Relaxed point defects in AsP2B3 (Cmc21)

Each is one defect in a periodic cell, named by the atoms that it adds and removes. Nearby atoms may have rearranged, and its site needn't be the most stable one. Unless it was free, the lattice is the bulk crystal's, which may come from another functional.

P in place of one B atom (As12B35P25, charge +2), loosely relaxed in r2SCAN:
72
Lattice="-9.7413 0 0 -4.8707 -8.4364 0 0 0 10.772" pbc="T T T"
As -9.733 -0.965 0
P -12.92 -6.532 1.974
B -6.583 -6.506 1.965
B -11.417 -3.691 1.968
B -8.067 -3.726 1.978
B -6.563 -0.937 1.963
B -3.176 -0.905 1.977
B -9.709 -6.641 2.066
B -4.903 -3.818 2.063
B -9.732 -1.049 2.066
P -11.231 -7.615 2.748
P -8.091 -7.511 2.689
As -9.751 -4.678 2.714
P -6.518 -4.695 2.699
P -3.246 -4.527 2.748
P -8.098 -1.899 2.697
As -4.86 -1.857 2.713
P -1.628 -1.883 2.691
As -5.009 -7.563 2.766
B -11.408 -7.546 4.713
B -8.042 -7.541 4.678
B -6.555 -4.719 4.684
B -3.179 -4.71 4.712
B -8.044 -1.92 4.681
B -1.679 -1.907 4.681
B -4.877 -7.425 4.816
B -9.744 -4.611 4.78
B -4.866 -1.797 4.785
P -12.971 -6.552 5.374
As -9.721 -6.575 5.407
P -6.519 -6.547 5.393
As -4.878 -3.759 5.413
P -11.371 -3.734 5.391
P -8.108 -3.743 5.386
As -9.731 -0.967 5.409
P -6.508 -0.945 5.393
P -3.23 -0.929 5.387
B -12.921 -6.53 7.367
B -6.568 -6.518 7.375
B -11.428 -3.707 7.371
B -8.058 -3.721 7.373
B -6.56 -0.911 7.373
B -3.182 -0.907 7.373
B -9.731 -6.643 7.469
B -4.875 -3.827 7.473
B -9.735 -1.025 7.474
P -3.229 -4.686 8.048
P -11.363 -7.519 8.05
P -8.097 -7.511 8.071
As -4.879 -7.489 8.065
As -9.746 -4.675 8.087
P -6.508 -4.696 8.076
P -8.097 -1.891 8.073
As -4.869 -1.861 8.088
P -1.632 -1.885 8.073
B -11.398 -7.554 10.036
B -3.18 -4.698 10.033
B -8.046 -7.546 10.055
B -4.898 -7.439 10.139
B -6.56 -4.719 10.061
B -8.046 -1.924 10.057
B -1.685 -1.907 10.058
B -9.744 -4.611 10.157
B -4.863 -1.795 10.155
P -12.982 -6.559 10.573
As -9.731 -6.579 10.77
P -6.518 -6.551 10.753
As -4.875 -3.761 10.769
P -11.378 -3.738 10.754
P -8.111 -3.745 10.765
P -6.508 -0.944 10.751
P -3.231 -0.929 10.764

P in place of one B atom (As12B35P25, charge +1, atomic moments summing to 0.4 μB), loosely relaxed in r2SCAN:
72
Lattice="-9.7413 0 0 -4.8707 -8.4364 0 0 0 10.772" pbc="T T T"
As -9.733 -6.583 0.007
As -4.868 -3.761 0.001
P -8.108 -3.745 0.002
As -9.732 -0.96 0.012
P -12.894 -6.49 1.974
B -6.593 -6.518 1.972
B -11.42 -3.687 1.973
B -8.056 -3.727 1.99
B -6.566 -0.923 1.968
B -3.175 -0.904 1.978
B -9.714 -6.645 2.072
B -4.889 -3.82 2.07
B -9.748 -1.067 2.076
P -11.242 -7.589 2.73
P -8.09 -7.507 2.688
As -9.747 -4.676 2.709
P -6.505 -4.709 2.696
P -3.216 -4.524 2.732
P -8.102 -1.895 2.694
As -4.862 -1.854 2.703
P -1.625 -1.884 2.689
As -5.104 -7.639 2.793
B -11.41 -7.544 4.698
B -8.043 -7.54 4.673
B -6.554 -4.725 4.682
B -3.171 -4.706 4.698
B -8.047 -1.92 4.679
B -1.676 -1.908 4.675
B -4.897 -7.441 4.809
B -9.741 -4.61 4.778
B -4.867 -1.795 4.775
P -12.979 -6.553 5.352
As -9.727 -6.576 5.402
P -6.521 -6.553 5.395
As -4.874 -3.761 5.402
P -11.371 -3.734 5.388
P -8.105 -3.745 5.385
As -9.736 -0.968 5.414
P -6.509 -0.943 5.384
P -3.229 -0.928 5.38
B -12.923 -6.53 7.354
B -6.569 -6.517 7.375
B -11.426 -3.706 7.368
B -8.057 -3.722 7.374
B -6.56 -0.909 7.365
B -3.181 -0.906 7.367
B -9.732 -6.642 7.466
B -4.873 -3.828 7.467
B -9.735 -1.028 7.477
P -11.365 -7.518 8.045
P -3.227 -4.686 8.045
P -8.097 -7.512 8.073
As -4.879 -7.489 8.072
As -9.746 -4.675 8.094
P -6.506 -4.698 8.08
P -8.096 -1.89 8.076
As -4.868 -1.86 8.086
P -1.632 -1.885 8.077
B -11.398 -7.549 10.03
B -3.174 -4.696 10.03
B -8.042 -7.543 10.057
B -6.557 -4.719 10.066
B -8.046 -1.924 10.062
B -1.679 -1.905 10.061
B -4.883 -7.433 10.151
B -9.744 -4.61 10.166
B -4.864 -1.794 10.155
P -12.962 -6.544 10.603
P -6.512 -6.553 10.762
P -11.381 -3.735 10.763
P -6.508 -0.937 10.753
P -3.231 -0.928 10.764

As in place of one B atom (As13B35P24, charge +2), relaxed in r2SCAN:
72
Lattice="-9.7413 0 0 -4.8707 -8.4364 0 0 0 10.772" pbc="T T T"
As -12.91 -6.527 1.962
B -6.591 -6.507 1.966
B -11.418 -3.681 1.971
B -8.07 -3.725 1.98
B -6.557 -0.95 1.964
B -3.172 -0.902 1.974
B -9.7 -6.647 2.068
B -4.912 -3.807 2.063
B -9.737 -1.055 2.066
P -8.09 -7.509 2.689
As -9.753 -4.68 2.717
P -6.521 -4.696 2.7
P -8.1 -1.898 2.7
As -4.855 -1.855 2.714
P -1.626 -1.883 2.69
P -11.172 -7.662 2.777
As -5.062 -7.592 2.792
P -3.257 -4.454 2.778
B -11.399 -7.556 4.726
B -8.042 -7.538 4.68
B -6.558 -4.722 4.684
B -3.181 -4.695 4.726
B -8.043 -1.918 4.683
B -1.678 -1.908 4.68
B -4.88 -7.428 4.827
B -9.743 -4.611 4.782
B -4.864 -1.798 4.786
As -9.72 -6.573 5.412
P -12.968 -6.55 5.366
P -6.52 -6.546 5.399
As -4.886 -3.758 5.418
P -11.366 -3.731 5.397
P -8.107 -3.742 5.387
As -9.732 -0.971 5.414
P -6.505 -0.953 5.401
P -3.227 -0.927 5.385
B -12.919 -6.527 7.359
B -6.571 -6.519 7.376
B -11.424 -3.705 7.372
B -8.058 -3.72 7.375
B -6.558 -0.918 7.375
B -3.179 -0.904 7.371
B -9.729 -6.641 7.47
B -4.88 -3.824 7.473
B -9.736 -1.029 7.474
P -11.359 -7.524 8.037
P -3.23 -4.679 8.038
P -8.098 -7.511 8.074
As -4.881 -7.492 8.051
As -9.743 -4.674 8.091
P -6.51 -4.697 8.077
P -8.099 -1.89 8.077
As -4.864 -1.86 8.089
P -1.633 -1.885 8.074
B -11.394 -7.561 10.017
B -3.182 -4.69 10.016
B -8.048 -7.544 10.057
B -4.904 -7.443 10.12
B -6.563 -4.72 10.061
B -8.047 -1.924 10.061
B -1.686 -1.909 10.057
B -9.743 -4.611 10.161
B -4.861 -1.796 10.154
P -12.984 -6.56 10.489
As -9.736 -6.581 10.77
P -6.517 -6.551 10.753
As -4.878 -3.762 10.767
P -11.379 -3.74 10.755
P -8.111 -3.744 10.767
As -9.736 -0.964 10.771
P -6.506 -0.945 10.75
P -3.23 -0.928 10.762

As in place of one B atom (As13B35P24, charge +1, atomic moments summing to 0.5 μB), loosely relaxed in r2SCAN:
72
Lattice="-9.7413 0 0 -4.8707 -8.4364 0 0 0 10.772" pbc="T T T"
As -9.735 -6.588 0.005
As -4.867 -3.763 -0.001
P -8.11 -3.745 0.006
As -9.735 -0.956 0.01
As -12.929 -6.53 1.994
B -6.591 -6.516 1.971
B -11.42 -3.678 1.974
B -8.059 -3.723 1.992
B -6.561 -0.937 1.966
B -3.177 -0.905 1.978
B -9.701 -6.65 2.074
B -4.9 -3.815 2.069
B -9.746 -1.053 2.076
P -8.089 -7.504 2.68
As -9.749 -4.677 2.708
P -6.509 -4.706 2.697
P -8.103 -1.892 2.694
As -4.871 -1.862 2.701
P -1.624 -1.886 2.684
P -11.155 -7.653 2.784
As -5.104 -7.623 2.805
P -3.231 -4.431 2.785
B -11.391 -7.556 4.717
B -8.045 -7.54 4.671
B -6.556 -4.725 4.683
B -3.173 -4.688 4.716
B -8.046 -1.919 4.679
B -1.676 -1.908 4.674
B -4.897 -7.437 4.823
B -9.743 -4.61 4.777
B -4.869 -1.798 4.775
P -12.975 -6.553 5.352
As -9.72 -6.574 5.407
P -6.525 -6.55 5.397
As -4.881 -3.759 5.412
P -11.367 -3.729 5.393
P -8.108 -3.744 5.385
As -9.734 -0.969 5.414
P -6.507 -0.95 5.394
P -3.231 -0.929 5.377
B -12.921 -6.53 7.353
B -6.575 -6.516 7.372
B -11.424 -3.701 7.367
B -8.059 -3.722 7.375
B -6.56 -0.917 7.367
B -3.181 -0.906 7.366
B -9.726 -6.642 7.465
B -4.88 -3.826 7.468
B -9.737 -1.031 7.473
P -11.357 -7.525 8.034
P -3.228 -4.678 8.032
P -8.097 -7.513 8.073
As -4.886 -7.492 8.055
As -9.746 -4.676 8.096
P -6.508 -4.697 8.082
P -8.097 -1.891 8.079
As -4.868 -1.861 8.088
P -1.633 -1.884 8.076
B -11.394 -7.556 10.01
B -3.177 -4.693 10.009
B -8.044 -7.544 10.057
B -4.89 -7.434 10.125
B -6.559 -4.719 10.069
B -8.048 -1.924 10.066
B -1.681 -1.905 10.06
B -9.745 -4.612 10.169
B -4.864 -1.796 10.155
P -12.971 -6.552 10.502
P -6.513 -6.555 10.759
P -11.384 -3.736 10.759
P -6.508 -0.937 10.752
P -3.231 -0.929 10.765

B in place of one P atom (As12B37P23, charge -1, atomic moments summing to 0.7 μB), loosely relaxed in r2SCAN:
72
Lattice="-9.7413 0 0 -4.8707 -8.4364 0 0 0 10.772" pbc="T T T"
As -9.766 -6.582 0.008
B -12.921 -6.539 0.032
As -4.843 -3.781 0.004
As -9.712 -0.919 0.012
B -12.91 -6.528 1.834
B -6.553 -6.522 1.978
B -11.433 -3.715 1.977
B -8.053 -3.717 1.983
B -6.559 -0.893 1.976
B -3.183 -0.905 1.982
B -9.738 -6.643 2.073
B -4.861 -3.832 2.072
B -9.733 -1.012 2.076
P -11.397 -7.497 2.664
P -8.097 -7.507 2.681
As -4.848 -7.468 2.678
As -9.746 -4.674 2.7
P -6.501 -4.697 2.684
P -3.23 -4.725 2.661
P -8.097 -1.881 2.681
As -4.876 -1.864 2.697
P -1.633 -1.886 2.684
B -11.43 -7.532 4.658
B -8.048 -7.538 4.672
B -6.555 -4.718 4.674
B -3.181 -4.732 4.655
B -8.049 -1.915 4.671
B -1.685 -1.911 4.675
B -4.871 -7.419 4.756
B -9.745 -4.61 4.773
B -4.875 -1.796 4.771
P -12.975 -6.552 5.376
As -9.742 -6.581 5.399
P -6.507 -6.553 5.377
As -4.862 -3.767 5.399
P -11.387 -3.747 5.379
P -8.108 -3.74 5.38
As -9.736 -0.95 5.398
P -6.513 -0.924 5.379
P -3.237 -0.928 5.38
B -12.926 -6.53 7.353
B -6.559 -6.525 7.37
B -11.444 -3.72 7.374
B -8.059 -3.719 7.37
B -6.567 -0.891 7.372
B -3.19 -0.907 7.37
B -9.751 -6.648 7.476
B -4.865 -3.835 7.473
B -9.741 -1.012 7.472
P -11.401 -7.506 8.109
P -8.103 -7.511 8.078
As -4.866 -7.474 8.119
As -9.75 -4.675 8.093
P -6.509 -4.699 8.078
P -3.239 -4.719 8.105
P -8.104 -1.885 8.075
As -4.882 -1.86 8.097
P -1.642 -1.888 8.081
B -11.561 -7.476 10.108
B -8.045 -7.536 10.064
B -3.206 -4.872 10.1
B -6.557 -4.713 10.067
B -8.051 -1.913 10.063
B -1.691 -1.92 10.067
B -4.771 -7.348 10.186
B -9.75 -4.614 10.165
B -4.886 -1.796 10.167
P -6.47 -6.542 10.767
P -11.398 -3.776 10.769
P -8.106 -3.737 10.769
P -6.517 -0.896 10.762
P -3.234 -0.926 10.766

B in place of one As atom (As11B37P24, charge -1, atomic moments summing to 0.7 μB), loosely relaxed in r2SCAN:
72
Lattice="-9.7413 0 0 -4.8707 -8.4364 0 0 0 10.772" pbc="T T T"
P -12.991 -6.566 0.031
As -9.73 -6.578 0.013
P -6.476 -6.565 0.035
As -4.862 -3.763 0.018
P -8.099 -3.739 0.001
P -3.225 -0.925 -0.001
As -9.726 -0.926 0.053
B -13.062 -6.61 2.031
B -6.366 -6.611 2.049
B -11.425 -3.705 1.984
B -8.045 -3.713 1.989
B -6.557 -0.9 1.984
B -3.177 -0.902 1.988
B -9.728 -6.644 2.081
B -4.867 -3.824 2.088
B -9.714 -0.801 2.145
P -11.422 -7.516 2.689
P -8.054 -7.512 2.688
B -4.916 -7.494 2.735
As -9.744 -4.674 2.7
P -6.492 -4.733 2.688
P -3.261 -4.732 2.692
P -8.125 -1.855 2.684
As -4.873 -1.858 2.705
P -1.615 -1.842 2.693
B -4.883 -7.424 4.545
B -11.433 -7.537 4.669
B -8.046 -7.544 4.667
B -6.557 -4.724 4.669
B -3.184 -4.734 4.669
B -8.054 -1.917 4.666
B -1.684 -1.907 4.671
B -9.744 -4.611 4.771
B -4.874 -1.797 4.774
P -13.004 -6.572 5.335
P -6.482 -6.567 5.336
As -9.736 -6.583 5.389
As -4.867 -3.768 5.397
P -11.383 -3.742 5.373
P -8.103 -3.74 5.376
As -9.733 -0.923 5.359
P -6.516 -0.931 5.376
P -3.23 -0.928 5.381
B -12.933 -6.536 7.336
B -6.55 -6.527 7.335
B -11.434 -3.711 7.366
B -8.051 -3.72 7.367
B -9.734 -1.012 7.439
B -6.561 -0.9 7.365
B -3.181 -0.906 7.37
B -9.735 -6.645 7.463
B -4.867 -3.831 7.469
P -11.382 -7.509 8.07
P -8.088 -7.506 8.07
As -4.874 -7.486 8.077
As -9.744 -4.674 8.087
P -6.503 -4.709 8.075
P -3.23 -4.707 8.071
P -8.104 -1.882 8.07
As -4.872 -1.86 8.092
P -1.626 -1.882 8.073
B -11.432 -7.53 10.068
B -8.029 -7.535 10.068
B -4.871 -7.425 10.134
B -6.549 -4.732 10.073
B -3.177 -4.738 10.07
B -8.054 -1.91 10.064
B -1.67 -1.901 10.069
B -9.737 -4.608 10.16
B -4.867 -1.794 10.161
P -11.373 -3.739 10.77
P -6.507 -0.929 10.768

B in place of one P atom (As24B73P47, charge -2), relaxed in r2SCAN:
144
Lattice="9.7413 5.6243 5.386 -9.7413 5.6243 5.386 0 -11.2486 5.386" pbc="T T T"
B 1.698 1.917 1.835
B -1.678 1.909 1.98
B 0.003 -1.006 2.077
As 0.004 -4.679 2.708
P -1.631 -1.881 2.685
P 1.639 -1.878 2.686
P -3.224 0.931 2.686
P 3.204 0.948 2.661
As 0.035 0.972 2.679
B -1.691 -1.913 4.674
B 1.692 -1.913 4.675
B -3.181 0.903 4.675
B 3.178 0.902 4.656
B -1.693 3.714 4.675
B 1.692 3.712 4.657
B 0.001 -4.625 4.782
B 0.001 1.017 4.759
B -4.886 3.843 4.781
B 4.875 3.831 4.772
As 0.034 -6.611 5.39
P -1.633 -3.742 5.381
P 1.64 -3.744 5.381
P -3.228 -0.927 5.383
As 0.001 -0.948 5.394
P 3.233 -0.921 5.378
As -4.871 1.868 5.395
P -1.635 1.884 5.379
P 1.641 1.886 5.375
As 4.87 1.858 5.392
P -6.526 4.743 5.375
P -3.233 4.701 5.381
As 0.006 4.671 5.392
P 3.231 4.698 5.377
P 6.518 4.7 5.381
B -3.175 -6.524 7.373
B 3.177 -6.529 7.362
B -1.69 -3.715 7.37
B 1.695 -3.711 7.369
B -6.569 -0.91 7.378
B -3.181 -0.901 7.372
B 3.182 -0.899 7.367
B 6.57 -0.9 7.371
B -8.048 1.916 7.372
B -1.69 1.912 7.368
B 1.694 1.913 7.362
B 8.057 1.911 7.37
B -6.563 4.734 7.363
B -3.177 4.726 7.369
B 3.183 4.726 7.367
B 6.566 4.726 7.37
B -1.687 7.539 7.369
B 1.694 7.543 7.371
B 0.008 -6.646 7.462
B -4.884 -3.832 7.478
B 4.875 -3.828 7.468
B 0 -1.016 7.466
B -4.873 1.798 7.469
B 4.873 1.797 7.465
B 0.002 4.608 7.465
B -4.876 7.419 7.459
B 4.875 7.425 7.468
P 1.642 -7.543 8.048
As -4.875 -7.476 8.093
P -1.633 -7.512 8.072
As 4.866 -7.487 8.085
P -6.533 -4.685 8.112
P -3.238 -4.696 8.08
As 0.001 -4.679 8.084
P 3.234 -4.703 8.07
P 6.519 -4.696 8.078
P -8.099 -1.912 8.112
As -4.875 -1.862 8.101
P -1.64 -1.886 8.076
P 1.64 -1.885 8.076
As 4.873 -1.858 8.092
P 8.108 -1.887 8.084
P -6.513 0.921 8.078
P -3.234 0.926 8.076
P 3.231 0.929 8.075
P 6.513 0.928 8.075
As 0.001 0.954 8.09
P -1.639 3.74 8.077
P 1.641 3.738 8.074
As -4.878 3.771 8.085
As 4.872 3.766 8.092
P -3.236 6.556 8.07
As 0.002 6.578 8.09
P 3.234 6.555 8.075
B -6.689 -4.651 10.111
B -3.191 -4.716 10.069
B 3.183 -4.722 10.059
B 6.584 -4.715 10.069
B -8.047 -2.061 10.113
B -1.692 -1.911 10.065
B 1.69 -1.908 10.066
B 8.058 -1.914 10.073
B -6.566 0.881 10.068
B -3.18 0.899 10.066
B 3.179 0.902 10.06
B 6.56 0.901 10.065
B -1.69 3.71 10.065
B 1.692 3.712 10.059
B -3.177 6.527 10.059
B 3.177 6.526 10.065
B -1.677 9.345 10.069
B 1.687 9.347 10.074
B 0.002 -4.607 10.157
B -9.599 -4.519 10.216
B -4.876 -1.802 10.173
B 4.872 -1.792 10.164
B 0.001 1.016 10.158
B -4.87 3.829 10.158
B 4.87 3.828 10.165
B 0.004 6.638 10.163
As -4.914 -3.777 10.774
As 4.882 -3.765 10.781
B -8.096 -3.733 10.77
P -1.641 -3.74 10.767
P 1.643 -3.739 10.769
P 8.154 -3.745 10.765
P -6.539 -0.962 10.76
P -3.235 -0.931 10.772
As -0.001 -0.95 10.791
P 3.232 -0.923 10.774
P 6.518 -0.929 10.771
As -4.875 1.857 10.781
P -1.636 1.883 10.775
P 1.64 1.885 10.768
As 4.871 1.858 10.791
P -3.229 4.698 10.769
As 0.005 4.67 10.79
P 3.231 4.699 10.773
P -1.634 7.515 10.767
P 1.639 7.517 10.77
As 0.014 10.347 10.777
B 1.692 1.912 12.74
B -3.178 -0.9 12.76
B 3.178 -0.886 12.764
B -1.674 1.908 12.762
B 0.004 -1 12.863
B 0.013 4.597 12.863
P -1.634 -1.88 13.465
P 1.639 -1.879 13.47
As 0.023 0.969 13.518

B in place of one As atom (As23B73P48, charge -2), relaxed in r2SCAN:
144
Lattice="9.7413 5.6243 5.386 -9.7413 5.6243 5.386 0 -11.2486 5.386" pbc="T T T"
B -1.504 1.812 2.056
B 1.5 1.806 2.057
B 0.002 -0.79 2.159
As -0.002 -4.664 2.705
P -1.599 -1.833 2.686
P 1.6 -1.833 2.687
P -3.169 0.935 2.683
P 3.164 0.932 2.684
B -0.003 0.956 2.701
B 0 1.021 4.55
B -1.686 -1.907 4.671
B 1.681 -1.904 4.671
B -3.173 0.902 4.668
B 3.168 0.9 4.668
B -1.69 3.704 4.668
B 1.686 3.706 4.668
B -0.001 -4.612 4.776
B -4.876 3.829 4.776
B 4.874 3.83 4.777
P -1.603 1.866 5.337
P 1.603 1.866 5.338
As -0.002 -6.581 5.406
P -1.639 -3.732 5.376
P 1.636 -3.731 5.377
P -3.224 -0.924 5.379
As -0.001 -0.908 5.356
P 3.224 -0.924 5.379
As -4.865 1.855 5.39
As 4.863 1.856 5.39
P -6.516 4.698 5.389
P -3.227 4.69 5.376
As -0.001 4.664 5.393
P 3.227 4.694 5.376
P 6.515 4.699 5.391
B -1.683 1.908 7.339
B 1.685 1.909 7.339
B -3.159 -6.547 7.375
B 3.158 -6.548 7.375
B -1.69 -3.713 7.366
B 1.69 -3.71 7.365
B -0.001 -1.012 7.441
B -6.566 -0.897 7.37
B -3.179 -0.9 7.366
B 3.181 -0.899 7.366
B 6.566 -0.899 7.369
B -8.062 1.943 7.375
B 8.061 1.941 7.376
B -6.567 4.726 7.379
B -3.179 4.722 7.365
B 3.182 4.724 7.366
B 6.572 4.729 7.38
B -1.697 7.537 7.37
B 1.694 7.54 7.37
B -0.001 -6.643 7.479
B -4.872 -3.833 7.469
B 4.869 -3.834 7.468
B -4.871 1.798 7.464
B 4.87 1.799 7.464
B 0.001 4.609 7.464
B -4.905 7.413 7.473
B 4.901 7.413 7.474
P -1.615 -7.563 8.07
P 1.609 -7.566 8.069
As -4.865 -7.489 8.09
As 4.862 -7.488 8.091
P -6.516 -4.696 8.083
P -3.228 -4.71 8.072
As -0.001 -4.674 8.087
P 3.222 -4.708 8.073
P 6.511 -4.697 8.082
P -8.105 -1.89 8.082
As -4.872 -1.859 8.091
P -1.636 -1.884 8.065
P 1.634 -1.883 8.065
As 4.868 -1.859 8.091
P 8.101 -1.89 8.082
P -6.52 0.94 8.072
P -3.229 0.93 8.064
P 3.226 0.932 8.065
P 6.515 0.936 8.072
As 0 0.952 8.074
P -1.639 3.734 8.064
P 1.639 3.734 8.064
As -4.877 3.769 8.085
As 4.876 3.769 8.086
P -3.248 6.55 8.072
As -0.003 6.577 8.091
P 3.241 6.554 8.073
B -6.584 -4.721 10.075
B -3.187 -4.726 10.062
B 3.18 -4.724 10.062
B 6.578 -4.719 10.075
B -8.06 -1.93 10.075
B -1.694 -1.913 10.056
B 1.689 -1.91 10.056
B 8.054 -1.933 10.074
B -6.569 0.897 10.062
B -3.181 0.9 10.055
B 3.177 0.9 10.056
B 6.563 0.896 10.062
B -0.001 1.016 10.146
B -1.692 3.711 10.055
B 1.689 3.713 10.056
B -3.181 6.529 10.062
B 3.174 6.531 10.062
B -1.68 9.349 10.072
B 1.673 9.352 10.072
B -0.002 -4.611 10.16
B -4.875 -1.798 10.163
B 4.872 -1.798 10.163
B -4.876 3.83 10.158
B 4.873 3.831 10.159
B -0.002 6.644 10.163
P -8.137 -3.758 10.813
As -4.883 -3.769 10.785
As 4.88 -3.769 10.787
P 8.134 -3.758 10.813
P -1.643 -3.74 10.766
P 1.639 -3.739 10.766
As -0.002 -0.952 10.777
P -6.519 -0.933 10.771
P -3.232 -0.927 10.769
P 3.231 -0.926 10.768
P 6.517 -0.937 10.772
As -4.873 1.858 10.78
P -1.639 1.884 10.762
P 1.637 1.885 10.763
As 4.872 1.859 10.78
P -3.231 4.697 10.765
As -0.001 4.672 10.785
P 3.231 4.7 10.765
P -1.639 7.52 10.772
P 1.634 7.521 10.772
As -0.002 10.331 10.834
B -1.691 1.91 12.748
B 1.691 1.912 12.748
B -0.002 -1.016 12.846
B -3.18 -0.9 12.759
B 3.18 -0.901 12.759
B -0.001 4.609 12.859
P -1.639 -1.883 13.468
P 1.634 -1.883 13.468
As -0.002 0.952 13.467
B -0.002 1.013 15.519
